Relaxed surfaces of NiRhAl2 (P4/mmm)

Miller indices refer to the conventional cell with roughly a = 2.9 Å, c = 5.7 Å. A slab's termination, or an adsorbate's site, needn't be the most stable one. Unless it was free, the lattice is the bulk crystal's, which may come from another functional.

A (102) slab (14 Al, 7 Ni and 7 Rh atoms), relaxed in r2SCAN+rVV10:
28
Lattice="2.9329 0 0 0 8.2366 0 0 0 26.7845" pbc="T T F"
Al 1.466 0 7.134
Al 1.466 4.184 7.102
Rh 0 2.108 7.296
Ni 0 6.188 7.349
Al 1.466 6.142 9.237
Al 1.466 2.105 9.269
Ni 0 4.145 9.289
Rh 0 8.232 9.336
Ni 0 2.036 11.31
Al 1.466 4.031 11.283
Rh 0 6.121 11.36
Al 1.466 8.233 11.381
Al 1.466 1.905 13.334
Rh 0 4 13.392
Ni 0 8.118 13.392
Al 1.466 6.095 13.451
Rh 0 1.879 15.424
Al 1.466 8.004 15.403
Al 1.466 3.969 15.502
Ni 0 5.964 15.474
Rh 0 8.004 17.448
Al 1.466 1.858 17.547
Ni 0 3.854 17.496
Al 1.466 5.895 17.516
Ni 0 1.812 19.435
Rh 0 5.892 19.488
Al 1.466 3.816 19.682
Al 1.466 8 19.65

A (110) slab (14 Al, 7 Ni and 7 Rh atoms), relaxed in r2SCAN+rVV10:
28
Lattice="4.1478 0 0 0 5.7821 0 0 0 26.7834" pbc="T T F"
Al 2.074 1.401 7.087
Al 2.074 4.381 7.087
Rh 0 2.891 7.237
Ni 0 0 7.297
Al 0 1.405 9.23
Al 0 4.377 9.23
Ni 2.074 0 9.258
Rh 2.074 2.891 9.287
Ni 0 0 11.288
Al 2.074 1.381 11.322
Rh 0 2.891 11.327
Al 2.074 4.401 11.322
Ni 2.074 0 13.392
Al 0 1.375 13.392
Rh 2.074 2.891 13.392
Al 0 4.407 13.392
Ni 0 0 15.495
Al 2.074 1.381 15.462
Rh 0 2.891 15.457
Al 2.074 4.401 15.462
Ni 2.074 0 17.525
Rh 2.074 2.891 17.497
Al 0 1.405 17.553
Al 0 4.377 17.553
Ni 0 0 19.486
Rh 0 2.891 19.546
Al 2.074 1.401 19.697
Al 2.074 4.381 19.697

A (103) slab (28 Al, 14 Ni and 14 Rh atoms), relaxed in r2SCAN+rVV10:
56
Lattice="2.9329 0 0 0 21.0572 0 0 0 25.615" pbc="T T F"
Ni 0 0.058 7.435
Al 1.466 2.025 7.574
Al 1.466 12.817 7.566
Rh 0 14.72 8.038
Rh 0 4.026 8.117
Al 1.466 16.761 8.244
Al 1.466 6.074 8.282
Ni 0 7.959 8.89
Ni 0 18.638 8.853
Al 1.466 9.934 9.033
Al 1.466 20.574 9.217
Rh 0 12.023 9.456
Rh 0 1.579 9.732
Al 1.466 14.197 9.97
Al 1.466 3.648 10.064
Ni 0 16.233 10.346
Ni 0 5.643 10.43
Al 1.466 7.603 10.745
Al 1.466 18.188 10.738
Rh 0 9.667 11.197
Rh 0 20.221 11.314
Al 1.466 11.714 11.555
Al 1.466 1.206 11.749
Ni 0 13.715 11.892
Ni 0 3.197 12.053
Al 1.466 15.708 12.276
Al 1.466 5.165 12.376
Rh 0 7.214 12.807
Rh 0 17.743 12.807
Al 1.466 9.263 13.239
Al 1.466 19.777 13.339
Ni 0 11.231 13.562
Ni 0 0.714 13.723
Al 1.466 13.223 13.866
Al 1.466 2.715 14.06
Rh 0 15.265 14.301
Rh 0 4.762 14.418
Al 1.466 6.825 14.87
Al 1.466 17.297 14.877
Ni 0 8.786 15.185
Ni 0 19.252 15.269
Al 1.466 0.231 15.645
Al 1.466 10.781 15.551
Rh 0 12.849 15.883
Rh 0 2.406 16.159
Al 1.466 14.912 16.398
Al 1.466 4.495 16.582
Ni 0 6.47 16.725
Ni 0 16.848 16.762
Al 1.466 8.355 17.333
Al 1.466 18.725 17.371
Rh 0 10.402 17.498
Rh 0 20.766 17.577
Al 1.466 1.612 18.049
Al 1.466 12.404 18.041
Ni 0 14.371 18.18

A (101) slab (12 Al, 6 Ni and 6 Rh atoms), relaxed in r2SCAN+rVV10 with the first 10 atoms held:
24
Lattice="2.9329 0 0 0 6.4835 0 0 0 29.3513" pbc="T T F"
Ni 0 2.503 11.719
Al 1.466 0.607 12.401
Rh 0 5.081 13.026
Al 1.466 3.072 13.651
Ni 0 1.176 14.334
Al 1.466 5.764 15.017
Rh 0 3.755 15.642
Al 1.466 1.745 16.267
Ni 0 6.333 16.95
Al 1.466 4.437 17.633
Al 1.466 3.189 7.231
Rh 0 1.358 7.878
Al 1.466 5.851 8.308
Ni 0 3.978 9.048
Al 1.466 1.975 9.785
Rh 0 6.428 10.422
Al 1.466 4.431 11.018
Rh 0 2.423 18.23
Al 1.466 0.401 18.939
Ni 0 4.939 19.55
Al 1.466 2.98 20.263
Rh 0 0.976 20.862
Al 1.466 5.546 21.595
Ni 0 3.644 21.978
